Relaxed point defects in TlLu3V4O16 (P-4m2)

Each is one defect in a periodic cell, named by the atoms that it adds and removes. Nearby atoms may have rearranged, and its site needn't be the most stable one. Unless it was free, the lattice is the bulk crystal's, which may come from another functional.

One interstitial Lu atom (Lu13O64Tl4V16, charge +2, atomic moments summing to 0.9 μB), loosely relaxed in r2SCAN:
97
Lattice="7.013 7.013 -6.258 7.013 -7.013 -6.258 -7.013 7.013 -6.258" pbc="T T T"
O 6.798 5.695 -16.689
V 6.827 6.984 -15.593
O 8.344 3.578 -15.171
O 5.694 3.555 -15.137
O 5.688 6.871 -14.333
V 7.029 3.532 -14.07
Lu 3.474 7.053 -14.047
O 3.515 4.838 -13.652
O 10.474 2.228 -13.613
O 3.567 9.229 -13.575
O 3.536 2.18 -13.485
O 6.986 2.216 -12.967
O 7.076 4.824 -12.937
O 0.277 2.299 -12.694
V 10.432 3.543 -12.525
V 3.572 3.584 -12.518
Tl 6.946 6.978 -12.401
O 5.024 -0.193 -12.239
O 11.677 0.071 -12.1
O 2.159 7.047 -12.107
O 9.163 0.02 -12.034
O 4.755 7.014 -11.969
O 2.466 -0.092 -11.912
O 9.149 3.484 -11.421
O 2.224 3.587 -11.391
O 4.85 3.663 -11.39
O 2.251 10.565 -11.377
V 3.903 -0.128 -10.961
V 10.466 0.033 -10.907
Lu 7.015 3.462 -10.929
Lu -0.275 3.809 -10.949
V 3.414 7.05 -10.925
Lu 0.043 10.562 -10.932
Lu 1.648 1.589 -10.821
O 6.939 1.295 -10.458
O 0.047 5.829 -10.535
O 6.946 -1.408 -10.401
O 7.075 5.616 -10.385
O 0.003 8.491 -10.356
O -0.432 1.4 -10.289
O 3.697 1.354 -10.031
O 10.56 -1.307 -9.856
O 3.793 -1.345 -9.801
O 10.54 1.33 -9.786
O 3.385 5.749 -9.81
O 3.425 8.366 -9.842
Lu 3.538 -3.521 -9.356
V 6.998 -0.035 -9.385
Lu -3.514 3.52 -9.351
V 7.01 7.006 -9.395
V -0.025 7.123 -9.386
Lu -3.474 10.536 -9.409
Lu 3.633 3.661 -9.315
O 1.33 3.235 -9.097
O 8.362 -3.48 -8.873
O 1.461 0.218 -8.857
O 8.361 3.364 -8.921
O 5.745 3.477 -8.899
O -1.293 3.703 -8.88
O 5.744 -3.722 -8.796
O -1.431 7.038 -8.464
O 8.38 -0.017 -8.39
O 5.6 7.003 -8.415
O 5.658 0.04 -8.299
O 1.298 7.064 -8.284
V 0.073 3.457 -7.865
Lu -3.525 6.997 -7.881
V 7.081 -3.552 -7.755
Lu 3.504 0.027 -7.829
V 7.069 3.389 -7.813
Lu 3.448 7.057 -7.814
O 3.432 -2.155 -7.359
O 3.524 2.231 -7.416
O -3.53 4.832 -7.374
O 3.517 4.843 -7.342
O -0.052 2.167 -6.767
O 0.241 4.743 -6.763
O 6.9 -2.169 -6.74
O 7.126 4.682 -6.711
O 7.031 2.132 -6.638
Tl 6.817 6.879 -6.377
Tl 6.976 0.013 -6.294
V 3.53 3.505 -6.254
Tl 0.095 7.001 -6.29
V -3.462 3.541 -6.235
O 2.14 0.057 -5.942
O 4.74 0.016 -5.788
O 4.846 3.498 -5.166
O 4.705 -3.444 -5.115
O 2.228 3.481 -5.144
O -2.139 3.559 -5.139
V 3.4 0.03 -4.724
Lu 0.04 3.482 -4.689
O 0.031 1.331 -4.218
O 3.381 -1.296 -3.647
O 3.426 1.325 -3.603
O 1.315 0.059 -2.042

One interstitial V atom (Lu12O64Tl4V17, charge +5), loosely relaxed in r2SCAN:
97
Lattice="7.013 7.013 -6.258 7.013 -7.013 -6.258 -7.013 7.013 -6.258" pbc="T T T"
O 7.019 5.697 -16.752
V 6.912 6.926 -15.61
Lu 3.502 10.521 -15.621
O 8.307 3.497 -15.16
O 5.688 3.563 -15.155
O 5.553 6.925 -14.66
V 6.99 3.503 -14.064
Lu 3.377 7.057 -14.11
O 10.501 2.251 -13.657
O 3.664 2.176 -13.586
O 3.463 4.81 -13.585
O 3.593 9.221 -13.648
O 6.903 2.181 -12.953
O 6.957 4.821 -12.94
V 3.537 3.487 -12.553
V 10.401 3.576 -12.586
Tl 0.041 7.013 -12.454
Tl 6.994 6.97 -12.417
O 4.844 -0.192 -12.06
O 9.259 0.063 -12.138
O 4.817 6.968 -12.124
O 2.216 7.068 -12.099
O 11.855 0.071 -12.017
O 2.273 0.487 -11.653
O 2.005 3.188 -11.536
O 9.092 3.557 -11.519
O 2.22 10.39 -11.414
O 4.721 3.506 -11.338
Lu -0.336 3.676 -11.069
V 10.499 0.028 -10.951
V 3.533 7.022 -10.985
Lu 6.992 3.506 -10.945
Lu 0.038 10.498 -10.919
O 7.195 -1.353 -10.604
V 4.032 -0.077 -10.599
V 1.84 1.739 -10.561
O 7.132 1.319 -10.492
O 0.113 5.662 -10.464
O 0.08 1.419 -10.409
O 7.142 5.638 -10.375
O -0.07 8.362 -10.419
O 3.236 -1.414 -10.102
O 10.409 -1.283 -9.851
O 3.46 5.707 -9.89
O 3.612 8.318 -9.884
O 10.435 1.328 -9.843
O 3.361 1.457 -9.678
V 6.971 -0.05 -9.545
Lu 10.524 -3.475 -9.393
V 0.052 7.016 -9.392
Lu 3.487 10.45 -9.426
O 5.206 -0.079 -9.12
O 1.45 3.141 -9.071
Lu 3.706 3.726 -9.135
O 5.707 -3.49 -9.002
O 8.376 3.408 -8.909
O -1.241 3.504 -8.947
O 5.798 3.49 -8.92
O 8.337 -3.557 -8.834
O 1.295 0.017 -8.377
O 5.678 6.935 -8.408
O 1.434 7.092 -8.415
O 8.102 -0.045 -8.267
O -1.275 6.924 -8.3
V 0.109 3.396 -7.899
Lu -3.422 6.966 -7.876
V 6.958 -3.545 -7.848
V 7.099 3.463 -7.796
Lu 3.551 7.091 -7.833
Lu 3.415 0.054 -7.638
O 3.459 -2.138 -7.465
O -3.59 4.839 -7.354
O 3.607 2.261 -7.273
O 3.544 4.894 -7.287
O 0.237 4.735 -6.869
O 6.872 -2.198 -6.754
O 6.863 -4.84 -6.678
O -0.021 2.145 -6.742
O 6.972 2.163 -6.691
O 7.128 4.774 -6.669
Tl 6.928 6.93 -6.402
Tl 0.125 6.986 -6.392
V -3.491 3.507 -6.267
V 3.541 3.567 -6.163
O 4.832 -0.022 -5.884
O 2.21 0.046 -5.754
O -2.156 3.587 -5.203
O 4.634 -3.444 -5.128
O 2.219 3.477 -5.092
O 4.846 3.587 -5.083
V 3.564 0.021 -4.673
Lu 0.015 3.454 -4.717
O 0.051 1.322 -4.159
O 3.55 -1.291 -3.591
O 3.594 1.315 -3.575
V 0.083 -0.016 -3.096
O 1.391 0.044 -1.924

One interstitial V atom (Lu12O64Tl4V17, charge +4, atomic moments summing to 0.9 μB), loosely relaxed in r2SCAN:
97
Lattice="7.013 7.013 -6.258 7.013 -7.013 -6.258 -7.013 7.013 -6.258" pbc="T T T"
O 6.935 5.634 -16.636
V 6.859 6.988 -15.681
Lu 3.509 10.508 -15.64
O 8.293 3.453 -15.176
O 5.666 3.546 -15.129
O 5.65 6.959 -14.526
V 6.99 3.51 -14.066
Lu 3.399 7.018 -14.081
O 3.626 2.146 -13.597
O 10.528 2.226 -13.642
O 3.568 9.2 -13.636
O 3.349 4.768 -13.54
O 7.041 4.845 -12.963
O 6.919 2.201 -12.944
V 10.415 3.546 -12.558
V 3.463 3.431 -12.512
Tl 0.032 7.038 -12.487
V 3.51 10.514 -12.532
Tl 6.964 6.993 -12.4
O 4.886 -0.206 -12.085
O 9.276 0.051 -12.111
O 4.794 6.915 -12.087
O 2.205 7.092 -12.082
O 11.865 -0.004 -12.028
O 2.275 0.368 -11.593
O 2.028 3.089 -11.429
O 4.731 3.544 -11.384
O 9.128 3.484 -11.45
O 2.208 10.424 -11.412
Lu -0.249 3.643 -11.068
V 3.506 7.011 -10.959
V 10.529 -0.004 -10.941
Lu 6.991 3.518 -10.944
Lu 0.017 10.478 -10.92
V 3.903 -0.055 -10.734
O 7.222 -1.328 -10.622
O -0.108 1.395 -10.514
O 7.101 1.363 -10.472
O -0.069 8.335 -10.47
O 0.151 5.643 -10.427
O 7.166 5.668 -10.395
V 1.809 1.607 -10.317
O 3.37 -1.42 -9.982
O 3.406 5.701 -9.865
O 3.62 8.31 -9.868
O 10.462 -1.299 -9.811
O 10.514 1.301 -9.838
O 3.584 1.48 -9.752
V 6.976 -0.032 -9.534
Lu 10.504 -3.499 -9.383
V 0.053 7.01 -9.4
Lu 3.479 10.447 -9.409
Lu 3.687 3.683 -9.186
O 5.687 -3.42 -9
O 5.315 -0.12 -9.024
O 1.424 3.144 -9.003
O 8.312 -3.536 -8.886
O 8.378 3.442 -8.878
O -1.261 3.513 -8.948
O 5.8 3.612 -8.923
O 1.445 0.331 -8.771
O 5.682 6.919 -8.391
O 1.413 7.13 -8.376
O 8.136 -0.022 -8.251
O -1.286 6.934 -8.333
V 6.954 -3.493 -7.864
V 0.071 3.405 -7.877
Lu -3.42 6.961 -7.907
V 7.087 3.533 -7.789
Lu 3.545 7.058 -7.822
Lu 3.491 0.029 -7.745
O 3.391 -2.16 -7.418
O -3.574 4.829 -7.376
O 3.625 2.231 -7.289
O 3.518 4.864 -7.302
O 0.2 4.748 -6.856
O 6.849 -4.804 -6.742
O 6.925 -2.176 -6.729
O -0.038 2.149 -6.718
O 6.933 2.212 -6.712
O 7.136 4.827 -6.63
Tl 0.127 7.007 -6.361
Tl 6.979 6.993 -6.382
V 3.537 3.537 -6.185
O 4.819 -0.047 -5.903
O 2.19 0.054 -5.867
O -2.169 3.555 -5.212
O 4.682 -3.426 -5.148
O 2.212 3.455 -5.113
O 4.832 3.577 -5.084
V 3.516 0.008 -4.736
Lu 0.008 3.496 -4.722
O 0.017 1.349 -4.144
O 3.489 -1.296 -3.642
O 3.566 1.298 -3.628
V 0.076 0.002 -3.096
O 1.39 0.064 -1.936

One interstitial Tl atom (Lu12O64Tl5V16, charge +3), loosely relaxed in r2SCAN:
97
Lattice="7.013 7.013 -6.258 7.013 -7.013 -6.258 -7.013 7.013 -6.258" pbc="T T T"
O 6.925 5.808 -16.839
V 6.87 6.996 -15.609
O 5.702 3.626 -15.164
O 8.333 3.616 -15.17
O 5.689 6.75 -14.435
V 7.018 3.554 -14.074
Lu 3.485 7.047 -14.073
O 3.519 4.819 -13.664
O 10.484 2.222 -13.622
O 3.573 9.224 -13.597
O 3.559 2.164 -13.493
O 6.961 2.217 -12.991
O 7.059 4.824 -12.91
V 10.435 3.532 -12.525
V 3.548 3.563 -12.534
Tl 6.973 6.986 -12.439
O 4.96 -0.233 -12.161
O 11.794 0.063 -12.12
O 2.173 7.028 -12.117
O 2.323 -0.077 -11.975
O 9.226 0.047 -12.043
O 4.779 7.018 -12.023
O 9.146 3.474 -11.422
O 2.14 3.597 -11.442
O 4.805 3.632 -11.38
O 2.232 10.541 -11.388
V 3.777 -0.132 -10.974
V 3.445 7.043 -10.953
V 10.539 0.033 -10.939
Lu 7.001 3.446 -10.942
Lu -0.26 3.795 -10.933
Lu 0.034 10.586 -10.928
Tl 1.668 1.63 -10.707
O 0.01 5.85 -10.559
O 6.951 1.27 -10.495
O 6.989 -1.433 -10.371
O 7.079 5.598 -10.366
O -0.002 8.512 -10.327
O -0.413 1.508 -10.181
O 3.743 1.331 -9.958
O 10.562 -1.305 -9.89
O 3.44 8.352 -9.864
O 3.714 -1.352 -9.831
O 10.604 1.32 -9.812
O 3.422 5.744 -9.836
V 7.014 -0.047 -9.39
Lu -3.515 3.518 -9.359
V 7.012 6.988 -9.4
V -0.024 7.129 -9.381
Lu 3.519 10.489 -9.366
Lu 3.638 3.67 -9.286
O 1.342 3.378 -9.016
O 8.355 3.361 -8.914
O 5.753 3.466 -8.897
O -1.308 3.77 -8.868
O 5.736 -3.73 -8.838
O 8.355 -3.573 -8.841
O 1.422 0.139 -8.655
O 8.392 -0.002 -8.388
O -1.4 7.043 -8.399
O 5.598 6.995 -8.429
O 5.679 0.01 -8.292
O 1.312 7.04 -8.299
Lu -3.516 6.989 -7.895
V 7.045 -3.645 -7.764
Lu 3.539 0.015 -7.793
V 7.069 3.417 -7.809
V 0.039 3.513 -7.834
Lu 3.457 7.056 -7.83
O 3.445 -2.167 -7.362
O 3.52 2.233 -7.4
O -3.557 4.831 -7.362
O 3.53 4.851 -7.335
O 6.918 -2.26 -6.755
O -0.084 2.18 -6.779
O 0.192 4.777 -6.697
O 7.107 4.752 -6.719
O 7.032 2.162 -6.641
O 7.144 -4.897 -6.476
Tl 6.866 6.882 -6.439
Tl 6.994 -0.004 -6.304
Tl 0.099 7.019 -6.285
V -3.475 3.527 -6.24
V 3.521 3.511 -6.245
O 2.158 0.054 -5.909
O 4.765 0.015 -5.788
O 4.842 3.506 -5.163
O 4.709 -3.446 -5.117
O 2.219 3.479 -5.132
O -2.158 3.553 -5.138
V 3.428 0.028 -4.714
Lu 0.022 3.467 -4.678
O 0.035 1.299 -4.229
O 3.394 -1.295 -3.633
O 3.449 1.32 -3.591
Lu 3.533 3.521 -3.157
O 1.303 0.049 -2.004

One interstitial Tl atom (Lu12O64Tl5V16, charge +1), loosely relaxed in r2SCAN:
97
Lattice="7.013 7.013 -6.258 7.013 -7.013 -6.258 -7.013 7.013 -6.258" pbc="T T T"
O 6.98 5.792 -16.704
O 5.661 3.584 -15.16
O 8.306 3.636 -15.143
O 5.639 7.012 -14.556
V 6.98 3.599 -14.062
Lu 3.498 7.02 -14.066
O 3.594 4.813 -13.664
O 10.509 2.194 -13.636
O 3.497 9.167 -13.574
O 3.477 2.141 -13.466
O 6.978 2.273 -12.985
O 6.974 4.869 -12.897
Tl 7.088 0.05 -12.526
V 10.467 3.476 -12.488
V 3.56 3.583 -12.509
Tl 0.039 7.064 -12.511
V 3.484 10.501 -12.51
O 5.009 -0.039 -12.135
O 9.167 0.023 -12.075
O 11.687 -0.029 -12.074
O 2.254 6.965 -12.054
Tl 1.619 1.462 -11.981
O 4.854 6.963 -12.048
O 2.149 3.622 -11.454
O 9.16 3.441 -11.393
O 4.816 3.583 -11.377
O 2.19 10.513 -11.373
V 3.81 -0.217 -10.897
V 10.432 -0.012 -10.916
Lu 7.012 3.514 -10.928
Lu -0.188 3.725 -10.882
V 3.552 6.981 -10.935
Lu -0.003 10.592 -10.906
O 7.066 1.353 -10.48
O 0.042 5.803 -10.473
O 7.128 5.645 -10.359
O 0.058 8.495 -10.361
O 7.024 -1.366 -10.334
O 0.013 1.553 -10.183
O 3.353 1.283 -10.116
O 10.437 -1.34 -9.856
O 3.546 8.309 -9.86
O 10.517 1.295 -9.821
O 3.528 5.669 -9.828
O 3.813 -1.373 -9.653
V 7.024 0.041 -9.375
Lu 10.496 3.48 -9.369
V 0.05 7.12 -9.377
Lu 3.471 10.474 -9.366
V -0.011 0.075 -9.306
Lu 3.485 3.496 -9.349
O 5.66 -3.438 -8.99
O 5.673 3.409 -8.92
O 8.313 3.428 -8.889
O 1.304 3.637 -8.915
O -1.337 3.655 -8.882
O 8.323 -3.53 -8.802
O 5.635 0.172 -8.391
O 5.698 6.987 -8.356
O -1.316 7.056 -8.374
O 1.368 -0.04 -8.296
O 8.365 0.051 -8.303
O 1.391 7.062 -8.318
Lu -3.396 6.875 -7.865
V 6.91 -3.339 -7.84
Lu 3.521 -0.02 -7.761
V 6.985 3.375 -7.829
V 0.002 3.565 -7.808
Lu 3.513 7.014 -7.837
O 3.472 2.195 -7.418
O -3.493 4.73 -7.446
O 3.444 -2.192 -7.258
O 3.507 4.808 -7.334
O 6.69 -4.567 -6.689
O 6.899 -2.041 -6.69
O -0.001 2.227 -6.731
O 6.966 4.661 -6.706
O 0.036 4.83 -6.651
O 7.01 2.14 -6.634
V 3.49 3.479 -6.258
Tl 6.762 6.774 -6.336
Tl 0.026 0.04 -6.227
O 4.818 0.026 -5.808
O 2.216 0.058 -5.776
O -4.433 6.346 -5.7
O -2.201 3.52 -5.188
O 4.805 3.485 -5.163
O 4.73 -3.496 -5.077
O 2.191 3.469 -5.131
V 3.53 0.016 -4.673
Lu -0.013 3.524 -4.686
O 0.011 1.356 -4.206
O 3.525 -1.331 -3.615
O 3.573 1.305 -3.547
Lu 3.472 3.489 -3.158
V 0.084 0.023 -3.127
O 1.445 0.094 -2.095

One interstitial Tl atom (Lu12O64Tl5V16, charge +2, atomic moments summing to 0.9 μB), loosely relaxed in r2SCAN:
97
Lattice="7.013 7.013 -6.258 7.013 -7.013 -6.258 -7.013 7.013 -6.258" pbc="T T T"
O 6.952 5.781 -16.753
Lu 3.485 10.501 -15.622
O 5.673 3.583 -15.153
O 8.31 3.642 -15.142
O 5.667 7.085 -14.608
V 6.99 3.605 -14.055
Lu 3.506 7.035 -14.083
O 3.621 4.826 -13.666
O 10.494 2.202 -13.637
O 3.499 9.175 -13.582
O 3.472 2.149 -13.456
O 6.984 2.279 -12.975
O 6.976 4.881 -12.892
Tl 7.059 0.055 -12.522
V 10.475 3.488 -12.494
V 3.576 3.607 -12.505
Tl 0.033 7.021 -12.517
V 3.499 10.496 -12.5
O 4.967 -0.065 -12.111
O 9.142 -0.001 -12.07
O 11.665 0.059 -12.088
O 2.251 6.962 -12.07
O 4.856 6.98 -12.062
O 2.461 -0.507 -11.98
Tl 1.647 1.518 -12.012
O 9.169 3.472 -11.398
O 2.156 3.639 -11.448
O 4.828 3.607 -11.374
O 2.204 10.535 -11.368
V 3.765 -0.165 -10.89
V 10.411 0.004 -10.919
Lu 7.027 3.507 -10.921
Lu -0.183 3.726 -10.855
V 3.546 6.993 -10.949
Lu 0.01 10.567 -10.905
O 7.042 1.332 -10.482
O 0.01 5.81 -10.488
O 7.008 -1.387 -10.332
O 0.121 1.532 -10.295
O 7.17 5.644 -10.315
O 0.05 8.488 -10.348
O 3.406 1.316 -10.068
O 10.471 -1.327 -9.865
O 3.514 8.317 -9.869
O 10.471 1.308 -9.823
O 3.514 5.684 -9.841
O 3.787 -1.36 -9.699
V 7.019 0.016 -9.374
V 0.016 0.067 -9.356
V 0.022 7.118 -9.37
Lu 3.476 10.477 -9.363
Lu 3.5 3.528 -9.326
O 5.68 -3.493 -8.955
O 5.687 3.397 -8.912
O 8.323 3.385 -8.898
O -1.331 3.612 -8.878
O 1.303 3.638 -8.909
O 8.341 -3.507 -8.801
O 1.381 -0.073 -8.352
O 5.641 0.132 -8.367
O 5.649 6.978 -8.388
O -1.338 7.07 -8.352
O 8.366 0.014 -8.311
O 1.36 7.049 -8.314
Lu -3.424 6.882 -7.874
V 6.945 -3.4 -7.833
Lu 3.527 -0.009 -7.757
V 7.004 3.332 -7.831
V 0.008 3.56 -7.795
Lu 3.473 7.026 -7.848
O 3.471 2.205 -7.403
O -3.494 4.751 -7.406
O 3.474 -2.189 -7.283
O 3.531 4.822 -7.331
O 6.809 -4.684 -6.666
O 6.893 -2.108 -6.695
O 0.029 2.223 -6.716
O 7.024 4.622 -6.704
O 0.021 4.833 -6.651
O 7.021 2.1 -6.636
Tl 6.689 6.704 -6.367
V 3.5 3.492 -6.252
Tl 0.019 0.04 -6.231
O 2.204 0.048 -5.801
O 4.806 0.029 -5.788
O -2.189 3.502 -5.17
O 4.818 3.483 -5.159
O 4.747 -3.509 -5.09
O 2.201 3.49 -5.127
V 3.504 0.016 -4.676
Lu -0.004 3.516 -4.689
O 0.036 1.347 -4.182
O 3.491 -1.324 -3.604
O 3.519 1.304 -3.543
Lu 3.5 3.499 -3.17
V 0.075 0.024 -3.099
O 1.38 0.127 -1.961

O in place of one Lu atom (Lu11O65Tl4V16, charge +1, atomic moments summing to 1.7 μB), loosely relaxed in r2SCAN:
96
Lattice="7.013 7.013 -6.258 7.013 -7.013 -6.258 -7.013 7.013 -6.258" pbc="T T T"
O 7.005 5.743 -16.691
Lu 3.508 3.515 -15.629
Lu 10.495 3.515 -15.643
O 5.699 3.576 -15.177
O 8.315 3.57 -15.169
O 5.629 7.14 -14.761
V 7.003 3.558 -14.071
Lu 3.449 7.009 -14.095
O 3.502 4.836 -13.651
O 3.504 2.198 -13.637
O 10.528 2.196 -13.616
O 3.518 9.212 -13.614
O 7.005 2.233 -12.984
O 6.995 4.866 -12.948
Tl 7.025 0.016 -12.525
V 3.527 3.522 -12.517
V 10.478 3.527 -12.514
Tl 0.004 6.958 -12.413
O 2.161 -0.017 -12.078
O 4.799 0.005 -12.066
O 9.254 -0.014 -12.091
O 4.849 7.024 -12.141
O 11.914 0.051 -12
O 2.239 7.019 -12.048
O -0.134 2.571 -11.367
O 2.262 3.54 -11.428
O 4.846 3.514 -11.399
O 9.155 3.526 -11.411
O 2.182 10.513 -11.407
V 3.485 0 -10.963
V 3.563 7.024 -10.965
V 10.54 0.011 -10.95
Lu 6.999 3.455 -10.93
Lu -0.009 10.478 -10.914
O 0.338 1.61 -10.604
O 7.032 1.284 -10.502
O 0.001 5.698 -10.486
O 7.03 -1.422 -10.347
O 7.001 5.607 -10.344
O 0.004 8.402 -10.343
O 3.477 -1.312 -9.872
O 10.517 -1.306 -9.866
O 3.449 1.312 -9.868
O 10.475 1.323 -9.861
O 3.588 5.722 -9.862
O 3.545 8.337 -9.871
V 7.001 -0.025 -9.374
V -0.021 0.103 -9.444
Lu 3.508 3.522 -9.437
V 0.005 6.98 -9.383
V 7.011 6.997 -9.369
O 5.692 -3.567 -8.875
O 5.688 3.371 -8.894
O 8.316 3.394 -8.891
O 8.306 -3.603 -8.844
O -1.371 3.437 -8.799
O 1.378 3.538 -8.774
O 1.279 0.049 -8.394
O 5.621 0.036 -8.378
O 8.331 0.03 -8.294
O -1.355 6.942 -8.325
O 1.368 6.941 -8.326
O 5.68 7.048 -8.281
V 6.987 -3.498 -7.794
Lu 3.513 0 -7.844
V 7.001 3.343 -7.813
V -0.01 3.533 -7.775
Lu -3.484 7.033 -7.837
Lu 3.496 7.027 -7.835
O 3.483 -2.18 -7.389
O 3.458 2.202 -7.362
O -3.544 4.824 -7.362
O 3.564 4.832 -7.349
O 6.983 -2.117 -6.918
O 7.007 2.076 -6.659
O 0.013 2.205 -6.682
O 6.994 4.646 -6.673
O -0.036 4.825 -6.643
O 6.9 -4.901 -6.452
Tl 7.033 6.743 -6.355
V -3.516 3.516 -6.255
V 3.499 3.514 -6.253
Tl 0.006 0.004 -6.188
O 2.174 0.006 -5.854
O 4.787 0.005 -5.824
O 4.725 -3.458 -5.138
O -2.202 3.52 -5.144
O 2.185 3.537 -5.139
O 4.812 3.482 -5.149
V 3.481 0.008 -4.711
Lu -0.007 3.491 -4.674
O -0.011 1.32 -4.18
O 3.454 -1.294 -3.608
O 3.49 1.323 -3.622
Lu 3.49 -3.489 -3.158
O 1.348 0.032 -2.053

O in place of one Lu atom (Lu11O65Tl4V16, charge -1), loosely relaxed in r2SCAN:
96
Lattice="7.013 7.013 -6.258 7.013 -7.013 -6.258 -7.013 7.013 -6.258" pbc="T T T"
O 7.016 5.727 -16.706
Lu 3.487 3.521 -15.622
Lu 10.504 3.51 -15.628
O 5.681 3.576 -15.171
O 8.306 3.569 -15.167
O 5.646 7.182 -14.786
V 6.992 3.555 -14.074
Lu 3.48 7.019 -14.107
O 3.494 4.844 -13.66
O 3.502 2.193 -13.635
O 10.509 2.206 -13.633
O 3.473 9.197 -13.583
O 6.992 2.224 -12.988
O 6.977 4.871 -12.96
V 3.52 3.526 -12.52
V 10.423 3.555 -12.532
V 3.494 10.524 -12.509
Tl 0.005 6.953 -12.437
O 2.22 -0.06 -12.097
O 4.831 0.023 -12.066
O 9.256 0.001 -12.084
O 2.231 7.015 -12.063
O 4.836 7.004 -12.14
O 11.899 0.042 -12.023
O 2.262 3.545 -11.436
O 4.841 3.516 -11.413
O 9.112 3.518 -11.417
O 2.173 10.536 -11.405
O -0.335 2.398 -11.289
V 3.518 0 -10.964
V 10.549 0.024 -10.954
V 3.549 7.014 -10.973
Lu 6.981 3.454 -10.929
Lu -0.017 10.506 -10.917
O 0.479 1.503 -10.566
O 7.028 1.281 -10.492
O 0.011 5.753 -10.51
O 7.016 5.609 -10.388
O 7.043 -1.429 -10.333
O 0.005 8.434 -10.344
O 3.524 -1.317 -9.884
O 10.525 -1.296 -9.87
O 3.469 1.309 -9.859
O 10.486 1.34 -9.868
O 3.564 5.714 -9.868
O 3.532 8.332 -9.884
V 0.022 0.1 -9.459
V 7.014 -0.029 -9.37
Lu -3.465 3.537 -9.422
Lu 3.441 3.516 -9.426
V 0.009 7.007 -9.395
V 7.011 6.981 -9.385
O 5.681 3.401 -8.902
O 8.322 3.417 -8.882
O 8.3 -3.653 -8.827
O 5.689 -3.602 -8.842
O -1.377 3.43 -8.783
O 1.395 3.548 -8.696
O 1.306 0.006 -8.363
O 5.638 0.025 -8.362
O 8.357 0.038 -8.308
O -1.359 6.956 -8.341
O 1.373 6.963 -8.323
O 5.668 7.002 -8.32
Lu 3.514 0.015 -7.842
V 6.997 3.377 -7.821
V -0.017 3.522 -7.799
Lu -3.481 7.029 -7.835
Lu 3.503 7.041 -7.835
V 6.991 -3.553 -7.746
O 3.42 -2.156 -7.421
O -3.533 4.822 -7.357
O 3.511 2.199 -7.33
O 3.575 4.848 -7.332
O 7.005 -2.135 -6.931
O 6.996 2.104 -6.664
O 6.989 4.69 -6.686
O 0.004 2.194 -6.645
O -0.064 4.819 -6.616
O 6.951 -4.946 -6.452
Tl 7.053 6.803 -6.343
Tl 0.026 6.997 -6.295
Tl 0.009 0.035 -6.25
V 3.495 3.525 -6.248
O 2.192 0.018 -5.831
O 4.795 -0.006 -5.829
O 4.661 -3.348 -5.191
O -2.218 3.503 -5.12
O 2.187 3.539 -5.119
O 4.807 3.511 -5.138
V 3.496 0.014 -4.704
Lu -0.018 3.478 -4.676
O -0.024 1.314 -4.171
O 3.447 -1.281 -3.592
O 3.515 1.336 -3.624
O 1.35 0.022 -2.064

O in place of one Lu atom (Lu11O65Tl4V16, charge -3), loosely relaxed in r2SCAN:
96
Lattice="7.013 7.013 -6.258 7.013 -7.013 -6.258 -7.013 7.013 -6.258" pbc="T T T"
O 7.033 5.706 -16.736
V 7.021 6.997 -15.61
O 5.688 3.589 -15.159
O 8.327 3.593 -15.147
O 5.648 7.047 -14.588
V 7.004 3.549 -14.069
Lu 3.487 7.017 -14.105
O 3.494 2.204 -13.645
O 10.485 2.189 -13.648
O 3.479 4.847 -13.643
O 3.469 9.205 -13.619
O 7.011 2.208 -12.995
O 6.968 4.827 -12.917
V 3.511 3.524 -12.514
V 10.493 3.513 -12.519
Tl -0.002 6.954 -12.488
V 3.483 10.525 -12.53
O 2.187 0.023 -12.097
O 4.779 0.032 -12.058
O 9.162 -0.016 -12.085
O 11.737 -0.029 -12.113
O 2.209 7.042 -12.082
O 4.814 7.017 -12.089
O 2.272 3.534 -11.412
O 4.85 3.508 -11.421
O 9.156 3.548 -11.424
O 2.174 10.527 -11.412
V 3.465 0.024 -10.954
V 10.47 0.001 -10.97
V 3.512 7.026 -10.967
Lu 7.004 3.477 -10.935
Lu -0.01 10.558 -10.939
O -0.519 1.29 -10.688
O 7.006 1.313 -10.511
O -0.041 5.803 -10.508
O 7.016 -1.38 -10.368
O 6.988 5.618 -10.406
O 0.003 8.484 -10.332
O 0.718 1.523 -9.968
O 3.482 -1.312 -9.888
O 10.499 -1.307 -9.867
O 10.476 1.322 -9.884
O 3.536 5.717 -9.874
O 3.504 8.345 -9.883
O 3.485 1.319 -9.837
Lu 3.526 -3.496 -9.377
Lu 10.489 -3.493 -9.38
V 7.001 0.004 -9.385
Lu -3.438 3.51 -9.434
Lu 3.452 3.522 -9.428
V 7.008 6.989 -9.396
V -0.012 7.051 -9.399
O 5.691 -3.562 -8.994
O 8.329 -3.544 -9.018
O 5.694 3.445 -8.902
O 8.335 3.46 -8.89
O -1.377 3.513 -8.76
O 1.442 3.777 -8.66
O 5.625 0.091 -8.385
O 8.362 0.112 -8.353
O 5.644 6.993 -8.36
O -1.373 7.013 -8.318
O 1.361 6.979 -8.348
O 1.338 -0.221 -8.244
V 7.02 -3.501 -7.872
Lu 3.497 -0.009 -7.828
V 7.011 3.466 -7.811
V 0.011 3.561 -7.814
Lu -3.507 7.038 -7.828
Lu 3.48 7.025 -7.843
O 3.558 -2.18 -7.39
O 3.5 2.189 -7.352
O 3.627 4.841 -7.357
O -3.552 4.841 -7.35
O 7.024 -2.051 -7.019
O 7.072 -4.88 -6.926
O 0.08 2.215 -6.694
O 7.005 2.174 -6.659
O 6.999 4.811 -6.734
O -0.115 4.828 -6.603
Tl 6.969 -6.968 -6.294
Tl 0.007 0.038 -6.265
V 3.522 3.522 -6.277
Tl -0.036 6.998 -6.297
O 2.206 -0.017 -5.781
O 4.803 0.047 -5.844
O 4.728 -3.52 -5.171
O -2.22 3.492 -5.174
O 2.2 3.567 -5.195
O 4.818 3.496 -5.139
V 3.526 0.008 -4.693
Lu -0.008 3.493 -4.702
O -0.004 1.309 -4.22
O 3.534 -1.304 -3.603
O 3.511 1.332 -3.615
O 1.37 -0.056 -2.129
